Relaxed structures: amorphous Si64Al31B5 oxynitride with 58% N

A learned potential made each cell by melting and quenching, and DFT then relaxed it at 0 K.

A cell of the glass, with its volume free (Al13B2N33O25Si26), relaxed in r2SCAN+rVV10:
99
Lattice="10.4436 0 0 0 10.4436 0 0 0 10.4436" pbc="T T T"
N 9.292 3.956 0.204
N 4.835 8.837 0.246
O 6.4 2.354 0.284
N 1.37 2.855 0.279
Si 10.16 2.479 0.405
N 4.112 1.008 0.842
O 7.5 5.435 0.758
O 0.368 6.12 0.806
N 4.642 6.365 0.79
Al 6.688 9 0.837
B 8.196 4.228 1.041
N 7.877 10.293 0.989
O 1.776 0.153 1.221
O 4.144 3.473 1.231
Al 2.443 1.733 1.263
Si 5.187 2.175 1.323
Si 0.857 9.347 1.286
Si 6.264 6.09 1.521
Si 4.102 4.999 1.772
N 1.956 8.039 1.842
Al 3.851 8.07 1.826
N 9.923 1.703 1.888
O 7.855 3.468 2.089
Si 1.318 6.373 2.074
O 6.669 7.599 2.076
Al 8.891 0.206 2.428
N 2.594 5.295 2.353
N 10.235 9.299 2.604
N 5.557 5.157 2.692
O 5.804 2.073 2.809
O 2.033 2.397 2.933
Si 0.301 2.415 3.178
Si 7.242 2.674 3.342
N 0.135 4.052 3.549
Si 0.963 8.405 3.491
Al 2.045 4.058 3.6
N 0.584 6.733 3.595
N 4.475 8.178 3.584
O 6.885 9.408 3.71
Si 6.192 7.952 3.761
N 7.954 1.161 3.981
Si 6.026 5.034 4.334
O 0.179 1.377 4.432
O 4.745 0.147 4.625
N 7.118 3.778 4.568
N 1.973 9.22 4.621
Si 0.262 5.364 4.674
N 6.773 6.609 4.697
Si 6.471 0.26 4.801
Si 3.722 9.267 4.78
O 4.503 4.784 4.894
Si 9.254 1.006 5.227
N 1.849 4.813 5.267
N 9.434 9.775 5.622
Si 3.296 5.402 5.799
N 9.607 5.92 5.84
O 6.141 1.701 5.965
Si 7.897 6.184 6.033
Al 0.776 9.571 6.025
O 3.417 6.953 6.057
N 6.667 9.774 6.246
Al 7.361 3.075 6.299
N 8.983 2.047 6.52
O 3.834 9.366 6.507
Si 8.187 9.328 6.777
Al 5.192 0.339 6.913
O 3.699 1.62 6.947
N 7.13 4.901 6.883
N 8.166 7.605 7.16
O 1.113 0.445 7.257
O 3.835 4.741 7.251
Al 2.914 8.002 7.325
Al 10.054 6.915 7.369
N 1.007 8.223 7.396
Si 3.794 3.159 7.771
Si 2.426 1.129 7.968
Al 5.72 5.005 7.968
Si 8.897 1.402 8.097
N 8.809 10.129 8.211
O 7.533 2.254 8.436
N 2.316 2.763 8.453
N 5.221 3.344 8.591
Al 0.992 9.563 8.701
N 5.386 0.526 8.816
Si 7.74 7.024 8.797
N 6.055 6.569 8.893
O 3.427 7.37 8.864
N 9.289 6.292 8.97
N 2.726 10.268 9.041
O 0.963 4.665 9.11
Si 6.111 2.029 9.167
O 9.842 1.591 9.461
B 1.567 3.467 9.464
Si 4.754 7.286 9.734
O 7.675 8.236 9.931
Si 10.156 5.29 9.998
Al 8.772 9.698 9.985
Si 4.224 10.395 9.955
O 0.105 9.21 10.227

A cell of the glass, with its volume free (Al13B2N35O24Si27), relaxed in r2SCAN+rVV10:
101
Lattice="10.4947 0 0 0 10.4947 0 0 0 10.4947" pbc="T T T"
N 9.546 9.519 0.131
O 9.979 1.783 0.271
N 5.04 9.197 0.27
O 7.943 3.285 0.413
Si 0.081 0.314 0.536
Al 6.198 3.26 0.599
O 6.181 5.036 0.61
N 7.946 6.993 0.645
B 3.929 8.265 0.711
N 2.527 8.716 0.788
N 3.269 0.852 1.088
N 4.254 6.95 1.073
Si 8.773 8.364 1.182
Si 6.017 9.742 1.486
O 7.543 9.391 1.64
Al 7.702 5.461 1.691
O 1.557 6.24 1.742
Si 2.362 10.018 1.928
N 0.797 0.322 2.096
O 5.324 2.885 2.15
N 9.459 5.137 2.23
Si 3.12 6.175 2.208
O 3.729 4.685 2.396
N 9.877 7.984 2.428
Al 4.153 1.541 2.508
Si 0.109 6.408 2.541
N 5.673 0.33 2.675
Si 5.066 4.199 3.211
N 6.525 5.059 3.222
Si 0.946 1.46 3.471
N 2.862 9.454 3.54
N 2.611 1.977 3.621
Si 9.927 4.379 3.706
O 3.309 6.77 3.7
N 10.263 2.66 3.81
Si 6.921 0.34 3.919
O 7.653 1.775 3.922
O 5.782 8.177 3.901
Al 9.819 9.133 3.881
N 0.476 5.702 4.138
Al 4.109 8.159 4.255
N 8.061 9.573 4.282
O 8.017 6.823 4.546
N 0.494 0.175 4.611
Si 7.349 5.314 4.709
Si 7.173 8.193 4.71
Si 8.811 2.512 4.832
N 4.565 3.572 4.778
N 8.615 4.195 4.836
Si 1.675 9.419 4.81
Si 3.048 2.674 5.135
N 0.452 8.244 5.059
O 5.945 0.202 5.219
Si 0.491 6.642 5.54
N 1.929 3.496 6.104
N 6.328 5.316 6.1
N 3.703 1.377 6.19
Al 10.386 0.514 6.334
N 8.978 1.715 6.301
Si 5.359 3.948 6.278
O 4.38 7.586 6.299
N 2.499 9.447 6.344
Si 5.327 1.017 6.427
O 6.84 8.187 6.358
O 2.075 6.682 6.469
O 10.06 6.08 6.713
N 6.045 2.493 6.913
Al 2.461 4.976 6.919
Si 2.623 0.5 7.137
Al 5.854 6.785 7.089
Si 2.971 7.994 7.065
N 1.164 1.185 7.385
O 4.162 4.407 7.418
Al 7.472 9.384 7.506
B 8.705 1.165 7.571
N 9.216 10.233 7.637
N 5.942 0.071 7.883
Al 1.176 2.951 7.878
Al 10.073 5.175 8.203
O 1.358 4.802 8.273
Si 6.372 1.831 8.487
O 3.499 0.432 8.677
O 10 3.389 8.748
N 8.162 8.227 8.699
N 3.216 8.341 8.701
N 8.027 1.702 8.758
O 0.538 8.239 8.886
O 8.581 5.568 8.971
N 5.953 6.693 8.981
Si 9.579 9.079 8.964
Al 4.682 9.575 9.002
Al 3.987 3.582 9.089
O 2.486 2.619 9.347
Si 7.664 6.812 9.462
N 5.39 2.526 9.647
Si 1.857 8.872 9.69
Si 8.974 2.641 9.836
N 1.331 0.052 9.884
O 3.864 5.041 9.932
Si 2.663 1.105 10.027
Si 5.068 6.013 10.333

A cell of the glass, with its volume free (Al13B2N35O26Si28), relaxed in r2SCAN+rVV10:
104
Lattice="10.5737 0 0 0 10.5737 0 0 0 10.5737" pbc="T T T"
Si 0.785 8.213 0.148
N 10.074 9.345 0.429
Al 2.812 3.721 0.52
O 1.212 4.731 0.698
N 4.665 3.152 0.755
Si 3.55 6.884 0.921
O 7.02 2.895 0.971
Si 5.426 9.506 1.115
N 1.913 7.467 1.225
O 4.469 0.228 1.263
N 8.394 0.78 1.44
B 5.942 3.554 1.477
N 4.806 7.925 1.452
Al 8.6 2.696 1.81
O 2.447 2.45 1.859
O 3.649 5.551 1.892
Al 4.091 1.718 2.024
Al 9.989 10.227 2.006
O 10.488 2.747 2.168
N 8.813 4.495 2.223
Al 0.03 4.568 2.227
O 7.363 6.828 2.257
N 6.489 9.371 2.524
O 0.898 0.389 2.591
N 6.035 4.444 2.579
Si 6.036 7.689 2.674
Si 7.593 0.052 2.825
Si 1.174 1.935 2.839
Si 1.317 7.27 2.814
Si 7.563 5.316 2.911
O 0.077 8.302 3.021
Si 4.654 5.25 3.164
N 0.948 5.661 3.34
N 9.048 10.272 3.781
N 7.148 1.367 3.886
N 4.345 1.888 3.87
N 5.323 6.65 3.922
O 2.63 7.342 3.888
N 3.522 4.542 4.207
N 1.552 2.526 4.391
Si 2.277 5.713 4.403
O 7.628 5.558 4.558
Al 10.26 9.088 4.563
Si 3.182 2.89 4.688
Si 5.669 1.315 4.824
Si 8.54 1.008 4.872
O 5.554 10.251 5.113
O 9.614 2.129 5.156
Si 6.319 6.208 5.317
N 1.292 9.012 5.478
Al 0.456 2.819 5.88
O 6.671 7.743 5.869
Si 2.589 7.996 5.879
N 2.15 6.259 6.009
O 4.196 8.25 5.952
Si 5.623 8.993 6.091
O 9.509 8.947 6.157
N 5.882 2.132 6.291
O 8.046 0.531 6.361
N 3.306 3.064 6.391
N 10.514 4.477 6.603
N 5.794 5.061 6.569
Si 4.969 3.495 6.712
Si 0.539 8.796 7.004
Si 0.973 5.729 7.073
O 10.551 7.143 7.384
O 1.057 2.133 7.52
Al 8.861 9.984 7.524
Al 7.248 1.749 7.622
O 6.019 9.574 7.602
N 7.842 3.473 7.707
N 2.339 8.328 7.654
Si 9.282 4.292 7.838
Si 2.951 2.292 7.988
Si 6.927 5.004 8.022
N 0.027 9.958 8.102
N 3.419 0.632 8.224
N 8.455 5.802 8.15
O 4.486 3.215 8.36
O 8.366 8.42 8.547
O 1.618 5.528 8.564
N 5.711 6.904 8.614
Si 9.348 7.111 8.629
Al 3.846 7.406 8.586
O 8.316 0.595 8.743
Si 2.722 9.716 8.668
Al 5.11 0.071 8.938
Al 6.611 8.43 8.947
Si 0.695 2.579 9.13
N 6.154 1.603 9.3
N 10.2 3.929 9.296
O 4.129 9.046 9.272
N 2.298 2.924 9.502
N 6.066 4.697 9.518
B 5.226 5.882 9.527
Si 5.479 3.079 9.748
Si 0.221 10.313 9.747
Si 0.589 5.267 9.828
O 0.093 1.341 9.997
N 3.826 6.143 9.988
N 10.422 6.849 9.985
N 1.718 9.52 10.002
Al 7.484 0.633 10.303
N 6.359 9.699 10.268

A cell of the glass, with its volume free (Al13B2N35O24Si27), relaxed in r2SCAN+rVV10:
101
Lattice="10.6069 0 0 0 10.6069 0 0 0 10.6069" pbc="T T T"
O 10.143 1.214 0.11
Si 8.93 0.04 0.277
Si 8.342 5.011 0.307
O 2.368 0.753 0.392
N 8.2 6.714 0.372
N 9.798 9.143 0.404
N 6.896 4.036 0.488
N 5.264 6.167 0.694
O 1.584 4.671 0.788
Al 6.597 7.5 0.926
N 7.539 0.309 1.236
Al 0.946 1.148 1.327
Si 5.723 4.717 1.598
O 9.303 4.644 1.655
O 1.734 8.59 1.724
Si 0.194 9.058 1.837
Al 2.954 5.13 1.935
Al 0.385 4.232 2.042
N 4.285 3.911 2.1
O 5.678 1.82 2.282
O 4.446 8.899 2.325
O 0.214 10.559 2.356
O 3.126 6.676 2.649
N 7.102 8.2 2.577
Si 6.899 0.813 2.712
N 0.503 2.457 2.655
Si 2.992 8.259 2.729
O 9.96 8.105 2.857
N 6.512 5.072 3.058
Si 8.493 7.575 3.188
Si 4.67 2.672 3.282
O 1.731 4.748 3.283
Al 8.262 4.716 3.302
Si 5.704 8.799 3.424
N 8.223 1.283 3.647
Si 9.732 2.055 3.74
N 6.078 10.395 3.853
O 9.363 3.621 4.045
N 3.235 2.258 4.146
Al 1.624 3.041 4.091
N 8.693 6.28 4.185
O 2.656 8.83 4.228
Al 5.573 5.91 4.508
O 5.34 7.668 4.498
O 5.69 2.443 4.651
O 3.99 5.19 4.83
Si 2.405 5.347 4.897
B 8.45 0.96 5.105
Si 5.918 0.865 5.187
N 9.916 1.091 5.212
N 1.377 4.115 5.604
N 1.755 6.706 5.655
Si 2.191 8.367 5.729
Si 3.301 1.817 5.829
Si 8.286 6.178 5.83
O 1.742 1.248 6.046
N 4.473 0.598 6.052
N 7.414 0.801 6.06
N 6.604 5.776 6.092
N 0.729 9.191 6.141
Si 0.4 0.314 6.271
O 8.667 7.762 6.321
Al 0.55 5.611 6.505
N 9.358 5.274 6.749
N 3.316 8.717 7.04
N 3.329 2.965 7.127
Al 1.486 3.303 7.331
Si 4.232 10.146 7.354
Si 6.114 6.246 7.633
B 8.495 7.733 7.659
Al 4.904 3.32 7.81
Si 0.338 9.023 7.827
N 10.552 0.028 7.932
Al 7.014 0.773 7.86
N 10.341 2.694 7.877
N 5.83 9.917 7.948
Si 9.771 4.271 8.097
N 0.812 4.93 8.259
N 7.314 7.307 8.268
N 6.382 2.454 8.391
O 3.393 0.47 8.471
N 4.939 7.32 8.495
O 9.54 8.123 8.532
O 1.39 8.146 8.649
N 5.58 4.892 8.705
Si 3.081 7.932 8.688
Si 6.164 8.506 8.792
Al 9.811 1.34 8.883
N 8.567 4.332 9.338
N 8.045 0.404 9.405
Si 6.895 3.734 9.377
N 2.987 6.345 9.512
Si 4.624 6.09 9.736
Al 1.371 5.654 9.834
O 3.467 9.038 9.903
Si 3.502 0.067 10.053
Si 9.485 7.614 10.304
N 6.446 8.889 10.388
O 5.009 0.578 10.529
O 0.102 6.629 10.491
Si 6.508 10.564 10.506

A cell of the glass, with its volume free (Al13B2N33O25Si26), relaxed in r2SCAN+rVV10:
99
Lattice="10.3331 0 0 0 10.3331 0 0 0 10.3331" pbc="T T T"
B 0.84 4.46 0.196
N 1.116 8.295 0.185
Si 9.878 9.022 0.415
O 3.461 2.58 0.533
O 7.904 3.205 0.504
N 8.381 8.182 0.477
N 3.793 7.46 0.623
Si 2.146 6.936 0.8
Al 1.85 9.904 0.87
N 1.055 3.375 1.056
N 0.128 0.046 1.536
Al 5.378 0.6 1.608
Si 2.591 3.076 1.821
N 3.303 9.778 1.837
Si 0.333 1.966 1.907
N 5.915 9.199 1.856
Si 4.398 8.435 1.989
Si 7.414 8.45 1.987
Si 7.902 2.922 2.089
O 1.768 6.783 2.33
O 6.972 6.905 2.34
N 7.01 1.54 2.609
O 7.097 4.247 2.569
N 1.862 1.749 2.666
O 3.283 4.167 2.746
N 9.43 2.714 2.801
Si 2.968 0.519 3.148
N 4.441 1.343 3.063
Si 7.631 5.661 3.073
O 9.215 5.697 3.118
N 8.397 9.268 3.116
N 4.048 7.76 3.485
Al 10.269 9.626 3.503
Al 2.179 7.845 3.708
Si 7.837 0.353 3.853
Si 5.782 1.839 3.917
O 0.385 7.965 4.035
N 1.944 9.792 4.091
Al 3.911 4.19 4.361
Al 10.161 6.369 4.358
N 9.519 0.752 4.631
N 5.492 3.363 4.613
O 7.077 5.665 4.644
Al 9.537 2.677 4.681
O 1.227 5.46 4.845
N 6.559 0.643 4.896
Si 4.466 7.278 5.021
O 4.181 5.686 5.21
Si 6.678 4.226 5.407
N 8.031 3.248 5.589
O 2.82 3.333 5.591
O 5.859 7.72 5.717
Si 2.525 9.689 5.71
O 9.145 6.606 5.84
N 3.757 0.47 5.862
O 0.395 3.198 5.924
N 2.943 7.92 5.857
Si 1.544 4.351 5.957
Al 7.273 6.818 6.229
Si 9.905 0.274 6.256
O 9.485 9.06 6.258
Al 5.504 0.581 6.352
Al 2.713 1.739 6.616
N 1.294 0.152 6.829
O 6.487 5.231 6.859
Si 7.677 2.456 7.063
Si 9.58 7.68 7.063
N 5.977 2.202 7.24
N 8.81 1.119 7.287
Si 2.668 7.042 7.336
N 2.016 5.206 7.425
O 5.92 9.892 7.618
N 0.807 7.505 7.802
N 8.146 7.479 7.91
B 4.947 2.789 8.042
N 3.494 2.265 8.177
O 8.064 3.502 8.266
N 4.256 6.39 8.287
Si 5.745 5.367 8.365
O 3.055 8.42 8.472
Al 1.419 9.32 8.587
Al 0.717 5.829 8.688
N 4.977 3.986 8.806
Al 3.258 4.675 8.845
Si 8.956 0.741 8.924
O 9.972 9.783 9.183
Si 6.068 10.079 9.179
Si 7.404 7.512 9.434
Si 4.378 7.733 9.389
O 6.764 5.969 9.486
N 5.935 8.393 9.539
O 7.569 0.32 9.61
Si 8.913 3.444 9.614
O 2.219 0.397 9.669
Si 3.554 1.453 9.674
O 9.704 1.976 9.659
N 10.025 4.706 9.68
N 5.012 0.705 10.086
N 1.959 5.473 10.145

A cell of the glass, with its volume free (Al13B3N34O25Si26), relaxed in r2SCAN+rVV10:
101
Lattice="10.5419 0 0 0 10.5419 0 0 0 10.5419" pbc="T T T"
O 1.77 8.253 0.198
N 9.535 8.776 0.157
N 0.73 0.068 0.303
N 0.299 4.009 0.304
N 3.107 3.989 0.327
Al 9.462 5.151 0.453
Si 2.778 7.026 0.496
Al 5.746 8.424 0.519
N 3.394 0.981 0.565
Si 4.976 0.772 0.872
N 7.041 7.172 0.959
Si 0.588 9.063 0.958
Al 4.731 3.894 1.06
Si 6.717 5.521 1.086
Si 1.683 4.319 1.175
N 7.96 4.358 1.174
O 4.084 7.76 1.243
O 5.547 2.352 1.485
N 1.832 6.046 1.542
Al 8.567 7.905 1.513
N 5.399 9.876 1.748
O 9.705 6.435 1.767
O 7.981 1.29 1.926
Al 7.219 2.899 2.045
N 5.496 5.106 2.233
B 8.127 0.114 2.334
Si 0.624 6.745 2.54
O 1.483 3.53 2.555
N 0.411 8.476 2.598
Si 4.417 8.848 2.669
N 8.447 9.423 2.722
O 3.038 9.255 3.36
Si 5.002 6.1 3.482
N 5.377 7.767 3.545
O 3.455 5.547 3.708
O 1.86 1.245 3.797
Si 1.006 2.582 3.756
N 7.102 3.039 3.93
Si 9.642 8.867 3.854
N 9.911 2.253 4.09
N 0.729 6.154 4.157
Al 1.837 10.144 4.272
O 8.935 4.856 4.513
N 8.774 7.505 4.504
Si 8.681 3.289 4.601
Si 2.162 5.337 4.689
B 6.106 3.262 4.808
Al 6.781 7.583 4.84
O 5.9 5.912 4.942
N 10.478 9.892 4.907
N 1.71 3.692 4.988
Si 9.724 6.171 5.042
O 7.79 0.367 5.514
Al 9.543 0.954 5.467
N 5.211 3.481 5.778
B 2.365 3.027 5.939
O 2.394 9.996 5.977
N 2.975 5.834 6.133
O 8.606 2.691 6.156
Al 4.807 5.273 6.193
N 6.481 8.574 6.347
Si 6.567 10.298 6.382
O 1.058 7.851 6.468
O 9.933 5.945 6.633
N 4.987 0.408 6.735
Si 2.496 7.31 6.672
Al 0.572 9.555 6.719
O 0.344 0.961 6.801
N 2.877 2.258 6.856
Al 4.835 2.286 7.197
Si 3.583 9.988 7.174
N 3.669 8.235 7.387
Si 8.148 3.308 7.63
Si 1.683 1.365 7.709
N 7.636 4.945 7.681
O 5.266 6.04 7.731
Si 9.26 5.387 8.026
Si 6.802 8.57 8.035
O 7.205 10.217 7.984
N 6.705 2.558 8.209
N 9.679 3.693 8.335
N 2.577 0.073 8.426
O 4.36 3.827 8.413
O 8.101 7.77 8.433
N 10.283 9.287 8.365
O 1.712 4.459 8.56
Al 6.111 4.489 8.628
Si 4.487 7.255 8.553
Al 7.205 1.053 9.132
Si 9.558 7.912 9.149
N 1.23 1.963 9.202
N 5.597 8.313 9.225
Si 0.53 3.486 9.27
Si 3.152 4.613 9.287
N 9.783 6.244 9.409
O 8.866 0.934 9.626
N 3.401 6.363 9.56
Si 9.967 10.331 9.726
Si 2.164 0.75 10.091
O 6.018 0.562 10.203
O 5.8 4.834 10.339
